Relaxed structures: K3MoSe4

In K3MoSe4, a fraction x of the K atoms was replaced by Rb. Every composition used one cell of 16 atoms with 6 of these sites, and the atoms and the lattice relaxed.

RbK2MoSe4 (I-42m), spin-polarized, relaxed in r2SCAN (VASP):
{"group": "I-42m", "cell": {"a": 7.991, "c": 8.28}, "sites": [["K", "4c", 0, 0.5, 0], ["Mo", "2a", 0, 0, 0], ["Rb", "2b", 0, 0, 0.5], ["Se", "8i", 0.1723, 0.1723, 0.1646]]}

RbK2MoSe4 (I-42m), spin-polarized, relaxed in PBEsol (VASP):
{"group": "I-42m", "cell": {"a": 7.889, "c": 8.159}, "sites": [["K", "4c", 0, 0.5, 0], ["Mo", "2a", 0, 0, 0], ["Rb", "2b", 0, 0, 0.5], ["Se", "8i", 0.1735, 0.1735, 0.1666]]}

KRb2MoSe4 (I-42m), spin-polarized, relaxed in r2SCAN (VASP):
{"group": "I-42m", "cell": {"a": 8.29, "c": 7.99}, "sites": [["K", "2b", 0, 0, 0.5], ["Mo", "2a", 0, 0, 0], ["Rb", "4c", 0, 0.5, 0], ["Se", "8i", 0.1649, 0.1649, 0.173]]}

KRb2MoSe4 (I-42m), spin-polarized, relaxed in PBEsol (VASP):
{"group": "I-42m", "cell": {"a": 8.168, "c": 7.892}, "sites": [["K", "2b", 0, 0, 0.5], ["Mo", "2a", 0, 0, 0], ["Rb", "4c", 0, 0.5, 0], ["Se", "8i", 0.1667, 0.1667, 0.1739]]}

Rb5KMo2Se8 (P-42m), spin-polarized, unstable to distortion according to a learned potential, relaxed in PBEsol (VASP):
{"group": "P-42m", "cell": {"a": 8.169, "c": 8.039}, "sites": [["K", "1d", 0.5, 0.5, 0], ["Mo", "1a", 0, 0, 0], ["Mo", "1b", 0.5, 0.5, 0.5], ["Rb", "1c", 0, 0, 0.5], ["Rb", "2e", 0, 0.5, 0], ["Rb", "2f", 0, 0.5, 0.5], ["Se", "4n", 0.1677, 0.1677, 0.1679], ["Se", "4n", 0.3339, 0.3339, 0.6725]]}

Rb3MoSe4 (I-43m), spin-polarized, relaxed in r2SCAN (VASP):
{"group": "I-43m", "cell": {"a": 8.291}, "sites": [["Mo", "2a", 0, 0, 0], ["Rb", "6b", 0, 0, 0.5], ["Se", "8c", 0.1655, 0.1655, 0.1655]]}

Rb3MoSe4 (I-43m), spin-polarized, relaxed in PBEsol (VASP):
{"group": "I-43m", "cell": {"a": 8.173}, "sites": [["Mo", "2a", 0, 0, 0], ["Rb", "6b", 0, 0, 0.5], ["Se", "8c", 0.167, 0.167, 0.167]]}
